Relaxed point defects in AlSnAgS4 (P4122)

Each is one defect in a periodic cell, named by the atoms that it adds and removes. Nearby atoms may have rearranged, and its site needn't be the most stable one. Unless it was free, the lattice is the bulk crystal's, which may come from another functional.

Ag in place of one S atom (Ag9Al8S31Sn8, charge +1), loosely relaxed in r2SCAN:
56
Lattice="-7.4233 -7.4233 0 7.4233 -7.4233 0 0 -7.4233 10.4974" pbc="T T T"
Al -0.002 -13.096 0.01
S -1.784 -11.35 0.048
S 1.749 -11.334 0.011
Sn -3.708 -5.608 0.055
S -1.699 -3.976 0.088
S 5.637 -7.327 0.161
S -1.705 -7.27 0.253
Ag -5.62 -9.315 1.224
Ag 1.926 -9.241 1.417
Ag 0.413 -6.362 2.301
S -0.114 -13.117 2.442
S -3.508 -13.116 2.527
Sn -1.772 -11.208 2.612
S 4.024 -9.301 2.646
Al 5.623 -7.529 2.59
S -3.402 -5.689 2.601
S -3.597 -9.352 2.676
Al -2.071 -7.632 2.652
S -0.06 -16.617 2.83
S -0.153 -9.111 2.808
Sn -1.215 -4.068 2.751
Ag 1.898 -12.966 3.9
Ag 2.232 -5.5 4.234
S -1.788 -14.95 5.031
Sn 3.73 -9.219 5.128
S -1.818 -7.528 5.057
S -1.773 -10.9 5.177
S 1.755 -10.89 5.241
S 5.693 -10.91 5.244
Al -0.023 -9.167 5.245
Al -0.033 -16.583 5.26
Sn -3.738 -9.199 5.299
S 1.771 -14.957 5.391
S -5.678 -10.878 5.375
S 1.749 -7.54 5.425
Ag -2.013 -12.978 6.495
Ag 5.534 -12.973 6.6
S 0.087 -16.572 7.718
S 0.096 -9.175 7.677
Al 1.751 -14.846 7.79
S 0.103 -13.072 7.843
Sn 1.777 -11.082 7.797
S 3.493 -9.18 7.767
S 3.464 -16.595 7.868
S 3.447 -13.08 7.898
Al 1.772 -7.401 7.88
Sn 1.715 -18.53 7.953
S -3.956 -13.035 7.962
S -7.327 -13.071 8.078
Ag -1.919 -16.681 9.2
Ag -1.869 -9.347 9.182
Al -0.045 -13.019 10.119
S -5.629 -14.723 10.316
S 1.71 -14.683 10.36
Sn 3.713 -13.086 10.448
S 1.731 -11.378 10.38

Ag in place of one S atom (Ag9Al8S31Sn8, charge +3), loosely relaxed in r2SCAN:
56
Lattice="-7.4233 -7.4233 0 7.4233 -7.4233 0 0 -7.4233 10.4974" pbc="T T T"
S -1.786 -11.318 0.035
Sn -3.701 -5.68 0.002
S -1.7 -3.95 0.121
S 5.62 -7.303 0.16
S -1.659 -7.238 0.311
Ag 1.778 -9.447 1.17
Ag -5.668 -9.343 1.248
S -0.118 -13.049 2.445
S -3.526 -13.054 2.496
Al -1.788 -14.785 2.591
Sn -1.785 -11.138 2.597
Sn 5.453 -10.898 2.628
Ag 1.658 -7.162 2.599
S -3.38 -5.621 2.615
S -3.621 -9.282 2.663
S 3.801 -9.091 2.662
Al -2.038 -7.631 2.666
S -0.165 -16.592 2.785
S -0.16 -9.093 2.816
Ag 1.915 -12.896 3.895
Ag -4.903 -12.847 4.477
S -1.831 -14.911 5.029
S -1.811 -7.491 5.045
Al -0.068 -16.533 5.246
S -1.811 -10.869 5.166
S 5.618 -10.872 5.174
S -5.714 -10.818 5.337
S 1.745 -10.846 5.267
Al -0.069 -9.172 5.279
Sn -3.758 -9.144 5.292
Sn 3.681 -9.143 5.323
S 1.736 -14.914 5.358
S 1.712 -7.499 5.44
Ag -2.036 -12.927 6.489
Ag 5.527 -12.921 6.558
S 0.05 -16.559 7.685
S 0.06 -9.16 7.694
Al 1.726 -14.833 7.758
Sn 1.722 -11.079 7.822
Sn 1.685 -18.521 7.888
S 3.437 -16.582 7.853
S 0.06 -13.059 7.863
S -3.981 -13.049 7.945
S 3.424 -13.049 7.855
S 3.457 -9.15 7.86
Al 1.717 -7.391 7.935
S -7.364 -13.062 8.058
Ag -1.892 -16.624 9.233
Ag -1.91 -9.336 9.197
Al -0.001 -13.055 10.138
S -5.658 -14.736 10.347
S 1.727 -14.678 10.335
S 1.754 -18.852 10.431
Sn 3.727 -13.046 10.37
S 1.716 -11.394 10.409
Al -0.034 -20.516 10.49

Ag in place of one S atom (Ag9Al8S31Sn8, charge -1), relaxed in r2SCAN:
56
Lattice="-7.4233 -7.4233 0 7.4233 -7.4233 0 0 -7.4233 10.4974" pbc="T T T"
S -1.798 -11.381 0.01
Al -0.011 -5.656 0.014
S -1.705 -3.991 0.088
S -1.656 -7.397 0.21
S 5.602 -7.324 0.154
Sn -3.839 -5.705 0.284
Ag 1.971 -9.251 1.243
Ag -5.565 -9.281 1.386
S -0.111 -13.128 2.354
S 0.029 -5.772 2.422
Al -1.383 -7.625 2.513
Al -1.761 -14.876 2.609
S -3.467 -13.053 2.586
Sn -1.747 -11.185 2.583
S -3.413 -9.133 2.645
Sn -1.871 -3.816 2.723
S -0.155 -16.678 2.847
S 0.05 -9.376 2.841
S 3.9 -9.043 2.759
Ag -3.573 -6.002 3.093
Ag 1.937 -5.515 3.999
Ag 1.394 -12.875 4.19
S -1.724 -7.509 4.971
S -1.693 -14.831 5.073
S -1.735 -10.91 5.186
Sn -3.649 -9.201 5.238
Al 0.006 -16.566 5.259
S -5.616 -10.871 5.308
Al 0.078 -9.217 5.279
Sn 3.814 -9.069 5.31
S 1.846 -14.936 5.378
S 1.861 -10.856 5.352
S 5.692 -10.746 5.446
S 1.799 -7.505 5.469
Ag 5.522 -12.971 6.486
Ag -1.951 -12.905 6.69
S 0.183 -16.519 7.683
S 0.09 -9.21 7.667
S 3.538 -16.587 7.794
Sn 1.779 -18.539 7.899
Al 1.817 -14.802 7.867
S 3.501 -13.051 7.903
Sn 1.784 -11.1 7.922
S 3.483 -9.14 7.88
Al 1.748 -7.398 7.912
S -7.333 -13.061 7.979
S 0.145 -13.045 8.039
S -3.965 -13.069 8.076
Ag -1.806 -16.739 9.138
Ag -1.851 -9.376 9.214
S -5.857 -14.83 10.255
S 1.798 -14.719 10.282
Al -0.038 -20.526 10.385
S 1.618 -18.718 10.397
Sn 3.705 -13.09 10.489
S 1.808 -11.352 10.477

Ag in place of one S atom (Ag9Al8S31Sn8, charge -3), relaxed in r2SCAN:
56
Lattice="-7.4233 -7.4233 0 7.4233 -7.4233 0 0 -7.4233 10.4974" pbc="T T T"
Sn 3.6 -5.871 0.021
S 5.648 -7.436 0.159
S -1.719 -7.346 0.219
S 1.464 -4.467 0.815
Ag -5.609 -9.424 1.046
Ag 2.066 -9.439 1.338
S -0.05 -13.123 2.345
S -3.529 -9.455 2.512
Al -2.075 -7.724 2.484
S -3.6 -5.893 2.471
Al -1.664 -14.917 2.621
S -3.376 -13.256 2.568
Sn -1.711 -11.236 2.576
S -0.094 -9.276 2.602
S 4.082 -9.305 2.697
Ag 0.432 -5.767 2.84
Sn -1.546 -3.759 2.767
S 0.035 -16.464 2.89
Ag 1.855 -12.89 3.942
Ag -4.741 -12.773 4.501
S -1.149 -7.06 4.467
S -1.788 -14.88 5.047
Al 0.096 -9.144 5.012
S -1.574 -10.89 5.058
Al -0.039 -16.494 5.297
S -5.641 -10.751 5.339
S 1.851 -10.83 5.322
Sn 3.819 -9.199 5.303
S 1.927 -7.53 5.279
S 5.689 -10.825 5.45
Sn -3.676 -8.905 5.419
S 1.565 -14.805 5.542
Ag 5.382 -13.299 6.506
Ag -2.001 -12.867 6.487
S -0.067 -8.876 7.383
S 0.034 -16.582 7.745
Al 1.721 -7.351 7.723
S -3.88 -16.334 7.791
Sn 1.684 -18.485 7.889
Al 1.688 -14.86 7.897
S -4.018 -13.008 7.885
S 0.009 -13.188 7.986
S 3.432 -13.203 8
S -7.369 -13.031 7.956
Sn 1.66 -10.91 7.999
S 3.338 -16.622 8.068
Ag -1.808 -9.428 9.062
Ag -1.926 -16.821 9.236
S -5.722 -14.823 10.165
Al -0.128 -13.135 10.202
S 1.649 -14.893 10.325
Al -0.074 -20.597 10.408
S -1.84 -11.484 10.435
S -1.888 -18.927 10.49
S 1.666 -18.885 10.46
Sn -3.787 -13.113 10.483

Ag in place of one S atom (Ag9Al8S31Sn8, charge +2, atomic moments summing to 0.7 μB), loosely relaxed in r2SCAN:
56
Lattice="-7.4233 -7.4233 0 7.4233 -7.4233 0 0 -7.4233 10.4974" pbc="T T T"
S -1.808 -11.326 0.026
Sn -3.711 -5.673 0.014
S -1.75 -3.986 -0.001
S 5.608 -7.303 0.157
S -1.671 -7.257 0.287
Ag 1.879 -9.439 1.199
Ag -5.661 -9.337 1.236
S -0.145 -13.036 2.438
S 3.888 -5.654 2.492
Al -1.793 -14.816 2.598
Sn -1.784 -11.135 2.59
Al -2.078 -7.618 2.636
Ag 1.695 -7.18 2.641
S -3.473 -5.712 2.57
S -3.617 -9.314 2.658
S 3.932 -9.212 2.667
Sn -1.691 -3.64 2.686
S -0.093 -16.46 2.842
S -0.157 -9.07 2.796
Ag 1.869 -12.908 3.896
Ag -4.868 -12.832 4.511
S -1.855 -14.871 5.039
S -1.823 -7.481 5.024
S -1.814 -10.852 5.166
Al -0.085 -16.485 5.267
S -5.729 -10.805 5.34
S 1.737 -10.844 5.26
S 5.63 -10.807 5.307
Al -0.071 -9.157 5.254
Sn 3.703 -9.165 5.296
Sn -3.768 -9.135 5.293
S 1.743 -14.894 5.395
S 1.722 -7.505 5.431
Ag -2.059 -12.897 6.501
Ag 5.512 -12.935 6.564
S 0.062 -16.537 7.711
S 0.055 -9.145 7.673
Al 1.737 -14.828 7.789
S 0.065 -13.064 7.841
Sn 1.712 -11.071 7.817
Sn 1.676 -18.513 7.893
S 3.437 -16.578 7.855
S -4.004 -13.042 7.94
S 3.421 -13.041 7.863
S 3.432 -9.143 7.856
Al 1.712 -7.383 7.926
S 0.051 -20.481 8.053
Ag -1.915 -16.644 9.206
Ag -1.907 -9.327 9.174
Al -0.057 -13.04 10.114
S -5.677 -14.735 10.328
S 1.707 -14.678 10.33
S 1.731 -18.84 10.434
Sn 3.704 -13.05 10.377
S 1.681 -11.394 10.408
Al -0.047 -20.517 10.483

Ag in place of one S atom (Ag9Al8S31Sn8, charge -4, atomic moments summing to 0.7 μB), loosely relaxed in r2SCAN:
56
Lattice="-7.4233 -7.4233 0 7.4233 -7.4233 0 0 -7.4233 10.4974" pbc="T T T"
S -1.713 -11.437 0
S -1.741 -7.353 0.218
S 5.7 -7.431 0.181
Ag -5.658 -9.467 1.015
S 1.307 -4.514 0.99
Ag 2.037 -9.397 1.3
S -0.016 -13.124 2.368
Sn -1.7 -11.242 2.549
S -3.537 -9.468 2.478
Al -2.088 -7.738 2.481
S -3.619 -5.926 2.473
Al -1.664 -14.888 2.627
S -3.331 -13.215 2.625
S -0.089 -9.27 2.616
S 4.043 -9.251 2.699
Sn -1.586 -3.736 2.721
S 0.018 -16.461 2.894
Ag 0.399 -5.772 2.961
Ag 1.877 -12.882 3.98
S -1.161 -7.076 4.472
Ag -4.673 -12.787 4.562
S -1.572 -10.877 5.049
Al 0.096 -9.154 5.025
S -1.781 -14.889 5.072
Al -0.052 -16.513 5.286
S -5.65 -10.768 5.332
S 1.851 -10.827 5.345
Sn 3.816 -9.188 5.3
S 1.916 -7.533 5.291
S 5.673 -10.817 5.447
Sn -3.701 -8.913 5.401
S 1.541 -14.823 5.523
Ag 5.399 -13.256 6.451
Ag -2.005 -12.848 6.472
S -0.05 -8.902 7.397
S 0.044 -16.592 7.71
Al 1.717 -7.364 7.729
S -3.874 -16.341 7.791
S 3.417 -13.211 7.85
Sn 1.692 -18.494 7.887
Al 1.688 -14.854 7.874
S -4.019 -13.022 7.876
S 3.35 -16.63 8.045
S -0.001 -13.169 7.988
S -7.362 -13.039 7.956
Sn 1.709 -10.957 8.031
Ag -1.797 -9.402 9.086
Ag -1.894 -16.794 9.211
S -5.711 -14.834 10.168
Al -0.138 -13.157 10.219
S 1.595 -14.899 10.254
Al -0.053 -20.592 10.428
S -1.876 -11.494 10.404
S 1.709 -18.898 10.462
Sn 3.601 -13.241 10.473
Sn -3.783 -13.131 10.487

Ag in place of one Al atom (Ag9Al7S32Sn8, charge -2), relaxed in r2SCAN:
56
Lattice="-7.4233 -7.4233 0 7.4233 -7.4233 0 0 -7.4233 10.4974" pbc="T T T"
Ag 0.008 -13.118 0.014
Sn 3.717 -5.686 0.048
S -1.735 -3.96 0.037
S -1.978 -11.263 0.115
S -1.73 -7.308 0.186
S 5.444 -7.444 0.278
Ag -5.52 -9.331 1.32
Ag 1.909 -9.265 1.319
S -0.107 -5.651 2.449
S -3.55 -13.067 2.63
Sn -1.773 -11.158 2.626
Al -1.755 -7.421 2.618
S -3.467 -5.642 2.554
Sn -1.747 -3.702 2.602
Al -1.81 -14.818 2.651
S -0.213 -13.077 2.694
S -3.484 -9.163 2.702
S 3.923 -9.223 2.723
S -0.112 -16.595 2.799
S -0.105 -9.194 2.804
Ag 1.915 -12.952 3.928
Ag 1.824 -5.523 3.988
S -1.794 -14.985 5.098
S -1.754 -7.504 5.057
Al -0.001 -16.603 5.249
S -1.788 -10.855 5.215
S 5.674 -10.92 5.177
Al 0.001 -9.178 5.247
Sn 3.713 -9.223 5.249
Sn -3.711 -9.135 5.248
S -5.635 -10.855 5.279
S 1.752 -10.918 5.317
S 1.755 -14.927 5.438
S 1.794 -7.562 5.398
Ag -1.821 -12.945 6.508
Ag 5.516 -12.954 6.57
S 0.105 -16.618 7.691
S 0.113 -9.171 7.696
S 3.485 -16.585 7.792
S -7.21 -13.077 7.811
S 3.501 -9.224 7.775
Al 1.81 -7.394 7.845
Sn 1.772 -18.581 7.87
Al 1.757 -14.845 7.876
S -3.873 -13.066 7.863
S 3.47 -13.065 7.94
Sn 1.747 -11.125 7.891
S 0.11 -13.075 8.044
Ag -1.908 -16.689 9.178
Ag -1.904 -9.33 9.173
S -5.436 -14.867 10.216
S 1.735 -14.732 10.309
S 1.983 -18.686 10.381
Sn -3.711 -13.108 10.445
Al 0.003 -13.085 10.495
S 1.741 -11.385 10.457

Ag in place of one Al atom (Ag9Al7S32Sn8, charge -1, atomic moments summing to 0.8 μB), relaxed in r2SCAN:
56
Lattice="-7.4233 -7.4233 0 7.4233 -7.4233 0 0 -7.4233 10.4974" pbc="T T T"
Ag 0.001 -13.095 -0.001
Al 0.002 -5.659 -0.001
Sn 3.691 -5.678 0.043
S -1.739 -3.952 0.044
S -1.983 -11.257 0.104
S -1.732 -7.311 0.187
S 5.454 -7.433 0.263
Ag -5.537 -9.333 1.329
Ag 1.895 -9.261 1.33
S -0.175 -13.087 2.531
S -0.098 -5.653 2.451
Al -1.816 -14.848 2.639
S -3.525 -13.068 2.625
Sn -1.793 -11.128 2.617
Al -1.753 -7.411 2.625
S -3.469 -5.643 2.561
Sn -1.742 -3.715 2.616
S -3.495 -9.156 2.704
S 3.921 -9.223 2.719
S -0.116 -16.608 2.801
S -0.113 -9.189 2.803
Ag 1.878 -12.962 3.897
Ag 1.842 -5.527 3.974
S -1.773 -14.969 5.082
S -1.752 -7.506 5.072
S -1.775 -10.876 5.197
S 5.67 -10.917 5.195
Al 0.001 -9.183 5.246
Sn 3.713 -9.208 5.247
Sn -3.71 -9.143 5.248
Al 0.001 -16.607 5.251
S -5.646 -10.876 5.298
S 1.755 -10.918 5.298
S 1.755 -14.93 5.426
S 1.775 -7.546 5.415
Ag -1.839 -12.948 6.522
Ag 5.55 -12.958 6.599
S 0.114 -16.612 7.694
S 0.119 -9.185 7.695
S 3.496 -16.581 7.793
S 3.506 -9.225 7.774
Sn 1.794 -18.551 7.878
Al 1.756 -14.834 7.873
S -3.896 -13.066 7.87
S 3.473 -13.066 7.935
Sn 1.744 -11.14 7.878
Al 1.82 -7.426 7.859
S -7.244 -13.088 7.965
S 0.101 -13.077 8.045
Ag -1.894 -16.682 9.165
Ag -1.885 -9.329 9.166
S -5.445 -14.862 10.232
S 1.736 -14.735 10.31
S 1.977 -18.685 10.393
S 1.739 -11.376 10.45
Sn -3.69 -13.104 10.454

Ag in place of one Sn atom (Ag9Al8S32Sn7, charge -3), relaxed in r2SCAN:
56
Lattice="-7.4233 -7.4233 0 7.4233 -7.4233 0 0 -7.4233 10.4974" pbc="T T T"
S -1.802 -11.384 0.03
Ag -3.728 -5.778 0.012
Al -0.046 -5.674 0.031
S -1.632 -3.902 0.082
S -1.609 -7.386 0.249
S 5.627 -7.305 0.181
Ag -5.577 -9.294 1.293
Ag 1.833 -9.307 1.28
S -0.09 -13.074 2.437
S -0.034 -5.645 2.483
Al -1.754 -14.845 2.616
S -3.455 -13.061 2.589
Sn -1.731 -11.121 2.595
Al -1.743 -7.374 2.58
Sn -1.766 -3.75 2.553
S -3.48 -9.19 2.664
S 3.928 -9.173 2.673
S -3.385 -5.641 2.664
S -0.113 -16.603 2.825
S -0.089 -9.199 2.839
Ag 1.944 -12.95 3.916
Ag 1.936 -5.523 3.983
S -1.762 -14.931 5.063
S -1.75 -7.55 5.075
Al 0.003 -16.598 5.245
S -1.774 -10.913 5.18
S 5.663 -10.866 5.19
Sn -3.711 -9.17 5.243
Al 0.002 -9.208 5.242
Sn 3.717 -9.17 5.245
S -5.657 -10.867 5.298
S 1.778 -10.911 5.304
S 1.767 -14.931 5.423
S 1.754 -7.55 5.412
Ag 5.492 -12.947 6.503
Ag -1.945 -12.95 6.57
S 0.093 -9.201 7.644
S 0.118 -16.603 7.665
S 3.5 -16.597 7.814
S -4.032 -13.066 7.831
S 3.486 -9.191 7.823
Sn 1.773 -18.597 7.934
Al 1.757 -14.845 7.869
S 3.459 -13.062 7.895
Sn 1.737 -11.121 7.89
Al 1.749 -7.375 7.906
S -7.384 -13.069 8.003
S 0.094 -13.072 8.048
Ag -1.839 -16.712 9.199
Ag -1.831 -9.306 9.201
S -5.824 -14.819 10.236
S 1.796 -14.73 10.304
S 1.642 -18.754 10.406
Al 0.046 -20.522 10.455
Sn 3.712 -13.099 10.49
S 1.806 -11.384 10.456

Ag in place of one Sn atom (Ag9Al8S32Sn7, charge -2, atomic moments summing to 0.8 μB), loosely relaxed in r2SCAN:
56
Lattice="-7.4233 -7.4233 0 7.4233 -7.4233 0 0 -7.4233 10.4974" pbc="T T T"
S -1.772 -11.369 0.039
Ag -3.723 -5.689 0.028
Al -0.026 -5.636 0.033
S -1.58 -3.85 0.09
S -1.715 -7.296 0.225
S 5.609 -7.301 0.181
Ag -5.572 -9.3 1.302
Ag 1.875 -9.341 1.276
S -0.101 -13.081 2.436
S -0.042 -5.66 2.478
Al -1.761 -14.844 2.626
S -3.467 -13.064 2.583
Sn -1.747 -11.134 2.605
Al -1.745 -7.385 2.594
S -3.392 -5.647 2.607
Sn -1.724 -3.723 2.553
S -3.481 -9.193 2.666
S 3.939 -9.181 2.674
S -0.098 -16.587 2.839
S -0.093 -9.207 2.805
Ag 1.944 -12.966 3.87
Ag 1.926 -5.529 3.976
S -1.773 -14.93 5.081
S -1.748 -7.545 5.064
S -1.774 -10.92 5.185
S 5.657 -10.88 5.178
Sn -3.709 -9.174 5.244
Al 0.008 -9.209 5.228
Sn 3.712 -9.176 5.242
Al -0.004 -16.593 5.25
S -5.66 -10.876 5.3
S 1.782 -10.923 5.282
S 1.77 -14.933 5.416
S 1.761 -7.544 5.426
Ag 5.499 -12.949 6.513
Ag -1.942 -12.951 6.613
S 0.091 -9.217 7.63
S 0.106 -16.6 7.683
S 3.486 -16.613 7.817
S 3.486 -9.201 7.819
Sn 1.76 -18.596 7.906
Al 1.758 -14.845 7.866
S -4.015 -13.082 7.898
S 3.466 -13.074 7.901
Sn 1.749 -11.13 7.875
Al 1.73 -7.401 7.923
S -7.377 -13.065 8.006
S 0.1 -13.071 8.054
Ag -1.868 -16.668 9.218
Ag -1.842 -9.28 9.176
S -5.85 -14.846 10.239
S 1.765 -14.744 10.304
S 1.727 -18.819 10.424
Al 0.037 -20.555 10.455
Sn 3.708 -13.095 10.488
S 1.824 -11.382 10.453

Al in place of one S atom (Ag8Al9S31Sn8, charge +1), loosely relaxed in r2SCAN:
56
Lattice="-7.4233 -7.4233 0 7.4233 -7.4233 0 0 -7.4233 10.4974" pbc="T T T"
S -1.835 -11.404 0.046
Sn 3.649 -5.713 0.064
S -1.817 -7.369 0.186
S 5.587 -7.346 0.2
Sn -3.997 -5.747 0.398
Ag 1.964 -9.289 1.266
Ag -5.517 -9.35 1.363
S -0.034 -5.765 2.334
S -0.052 -13.107 2.429
Al -1.429 -7.643 2.446
Sn -1.761 -3.614 2.361
S -3.456 -13.064 2.643
Sn -1.744 -11.184 2.621
S -3.404 -9.178 2.616
Al -1.761 -14.838 2.658
S 3.918 -9.063 2.734
S -0.124 -16.651 2.843
S 0.034 -9.338 2.869
Ag 2.293 -12.959 3.367
Ag 1.852 -5.57 3.943
Al 4.62 -12.504 4.268
S -1.97 -7.17 4.77
S -1.736 -14.908 5.112
S -1.774 -10.794 5.207
Sn -3.799 -9.12 5.155
Al 0.028 -16.559 5.251
S 1.766 -14.841 5.267
S 1.944 -11.084 5.255
S -5.67 -10.896 5.28
Al 0.233 -9.449 5.251
Sn 3.733 -9.101 5.3
S 1.72 -7.571 5.439
S 5.563 -10.856 5.591
Ag -2.001 -12.871 6.636
Ag 5.531 -13.048 6.849
S 0.106 -9.276 7.623
S 0.146 -16.57 7.654
S 3.501 -16.56 7.72
Al 1.745 -14.836 7.849
Sn 1.806 -18.569 7.881
Sn 1.775 -11.166 7.929
S 3.452 -9.19 7.869
Al 1.766 -7.44 7.92
S 0.088 -13.069 8.013
S 3.43 -13.12 7.972
S -7.285 -13.113 8.063
S -3.973 -13.102 8.103
Ag -1.873 -9.306 9.133
Ag -1.826 -16.76 9.157
S -5.862 -14.856 10.307
S 1.724 -14.773 10.281
S 1.608 -18.725 10.406
Al -0.058 -13.133 10.45
Al -0.081 -20.532 10.473
S -1.839 -11.424 10.46
S 1.741 -11.392 10.471

Al in place of one S atom (Ag8Al9S31Sn8, charge +3), loosely relaxed in r2SCAN:
56
Lattice="-7.4233 -7.4233 0 7.4233 -7.4233 0 0 -7.4233 10.4974" pbc="T T T"
Al -0.032 -5.633 0.035
S 1.772 -3.963 0.007
S -1.734 -11.345 0.111
Sn 3.712 -5.678 0.063
S -1.869 -3.962 0.088
S -1.836 -7.31 0.216
S 5.671 -7.32 0.205
Ag 1.923 -9.386 1.286
Ag -5.651 -9.293 1.254
S 0.159 -13.16 2.448
S -0.25 -5.676 2.491
Al -1.714 -14.903 2.623
S -3.405 -13.06 2.634
Sn -1.509 -11.374 2.631
Al -1.564 -7.605 2.569
Ag 2.708 -12.02 2.706
Sn 5.473 -11.159 2.696
S 3.872 -9.095 2.724
S -3.707 -8.703 2.713
S -0.063 -9.288 2.847
S 7.245 -9.285 2.769
Al 3.318 -14.113 3.864
Ag 1.842 -5.568 3.886
S -2.106 -7.217 4.945
S -1.749 -14.905 5.046
S -1.742 -10.845 5.146
Al -0.042 -16.581 5.172
S 1.922 -11.073 5.25
S -5.67 -10.883 5.226
S 5.645 -10.842 5.25
Al 0.259 -9.455 5.27
Sn -3.733 -9.256 5.315
Sn 3.723 -9.143 5.299
S 1.768 -14.828 5.372
S 1.697 -7.568 5.396
Ag -1.798 -12.91 6.542
Ag 5.517 -12.823 6.673
S 0.125 -16.535 7.625
S 0.092 -9.263 7.649
Sn 1.7 -18.537 7.794
S 3.476 -16.615 7.828
S -3.967 -13.068 7.762
S 3.474 -9.189 7.839
Al 1.721 -7.445 7.825
Sn 1.791 -11.164 7.931
Al 1.764 -14.806 7.955
S -7.326 -13.073 8.044
S 3.488 -13.093 8.003
S 0.102 -13.059 8.099
Ag -1.847 -16.717 9.16
Ag -1.88 -9.327 9.195
Sn -3.726 -13.099 10.225
S -5.65 -14.747 10.257
S 1.785 -18.811 10.407
S 1.735 -14.745 10.381
Al 0.014 -20.538 10.481

Al in place of one S atom (Ag8Al9S31Sn8, charge +5), loosely relaxed in r2SCAN:
56
Lattice="-7.4233 -7.4233 0 7.4233 -7.4233 0 0 -7.4233 10.4974" pbc="T T T"
S -1.841 -11.293 0.042
S -1.73 -3.892 0.071
S 5.576 -7.279 0.173
S -1.73 -7.217 0.288
S 1.626 -7.106 0.466
Ag 1.717 -9.578 1.281
Ag -5.685 -9.382 1.275
S -0.156 -13.009 2.437
Al -1.767 -14.76 2.588
Sn -1.749 -11.079 2.603
Sn 5.488 -10.956 2.603
S -3.633 -9.329 2.644
S 3.794 -9.114 2.623
Al -2.103 -7.621 2.627
S 3.822 -5.688 2.596
S -3.419 -5.592 2.585
Al 2.194 -7.307 2.663
S 7.225 -9.185 2.767
S -0.201 -9.104 2.765
Ag 1.889 -12.82 3.858
S 1.667 -7.446 4.847
S -1.843 -14.931 5.018
S -1.871 -7.516 4.998
Ag -4.167 -12.87 5.121
Al -0.082 -16.601 5.211
S 1.709 -14.946 5.187
S -5.735 -10.92 5.247
S -1.803 -10.91 5.186
S 5.578 -10.909 5.155
Sn -3.792 -9.215 5.247
Al -0.108 -9.149 5.207
S 1.727 -10.819 5.264
Sn 3.675 -9.165 5.286
Ag -1.871 -13 6.623
Ag 5.473 -12.982 6.55
Al 1.73 -14.847 7.478
S 0.038 -16.545 7.64
S 0.101 -9.061 7.602
Sn 1.632 -18.515 7.809
S 3.386 -16.567 7.814
Sn 1.729 -11.061 7.815
S 3.415 -9.063 7.803
S -4.029 -13.064 7.903
S 3.387 -13.109 7.893
S -7.391 -13.076 8.038
S 0.133 -13.133 7.977
Al -5.74 -14.794 8.177
Ag -1.905 -9.238 9.096
Ag -1.926 -16.605 9.189
Al -0.063 -12.994 10.246
S 1.722 -18.836 10.357
Sn 3.699 -13.006 10.411
S 1.71 -11.345 10.362
Al -0.082 -20.474 10.473
S -5.698 -14.707 10.475
Sn -3.732 -13.059 10.49

Al in place of one S atom (Ag8Al9S31Sn8, charge -1), loosely relaxed in r2SCAN:
56
Lattice="-7.4233 -7.4233 0 7.4233 -7.4233 0 0 -7.4233 10.4974" pbc="T T T"
S 1.724 -3.984 0.017
S -1.839 -11.394 0.069
Sn 3.655 -5.666 0.06
S -1.697 -7.393 0.234
S 5.579 -7.294 0.247
Sn -3.938 -5.695 0.337
Ag 1.906 -9.3 1.207
Ag -5.508 -9.318 1.343
Sn 5.464 -10.728 2.151
S 0.017 -13.075 2.486
Al -1.516 -7.75 2.5
S -0.283 -5.802 2.627
Al -1.725 -14.742 2.714
S -3.456 -13.006 2.664
Sn -1.704 -11.2 2.661
S -3.415 -9.197 2.659
S 3.805 -8.853 2.725
S -0.117 -16.509 2.812
S 0.036 -9.376 2.869
Ag 2.589 -13.053 3.527
Al -2.33 -5.285 3.861
Ag 1.844 -5.594 3.962
S -1.768 -14.966 5.137
S -1.711 -7.563 5.056
Al 0.029 -16.571 5.22
S -1.792 -10.907 5.239
Sn -3.738 -9.156 5.247
S 1.784 -14.889 5.342
S 1.815 -11.029 5.29
S -5.668 -10.893 5.267
Al 0.084 -9.307 5.292
Sn 3.701 -9.229 5.288
S 5.635 -10.934 5.363
S 1.776 -7.575 5.46
Ag 5.488 -13.061 6.681
Ag -2.017 -12.971 6.661
S 0.101 -16.584 7.635
S 0.104 -9.23 7.661
S 3.433 -16.602 7.809
Al 1.737 -14.845 7.842
Sn 1.71 -18.593 7.873
Sn 1.733 -11.161 7.895
S 3.462 -9.219 7.87
Al 1.747 -7.435 7.917
S -7.361 -13.124 8.044
S -4.035 -13.093 8.041
S 0.087 -13.107 8.009
S 3.435 -13.104 7.97
Ag -1.893 -9.116 9.08
Ag -1.834 -16.759 9.171
S -5.891 -14.853 10.273
S 1.717 -14.708 10.335
S -1.662 -11.333 10.266
S 1.502 -18.698 10.354
Al -0.093 -13.095 10.448
Al -0.065 -20.527 10.488
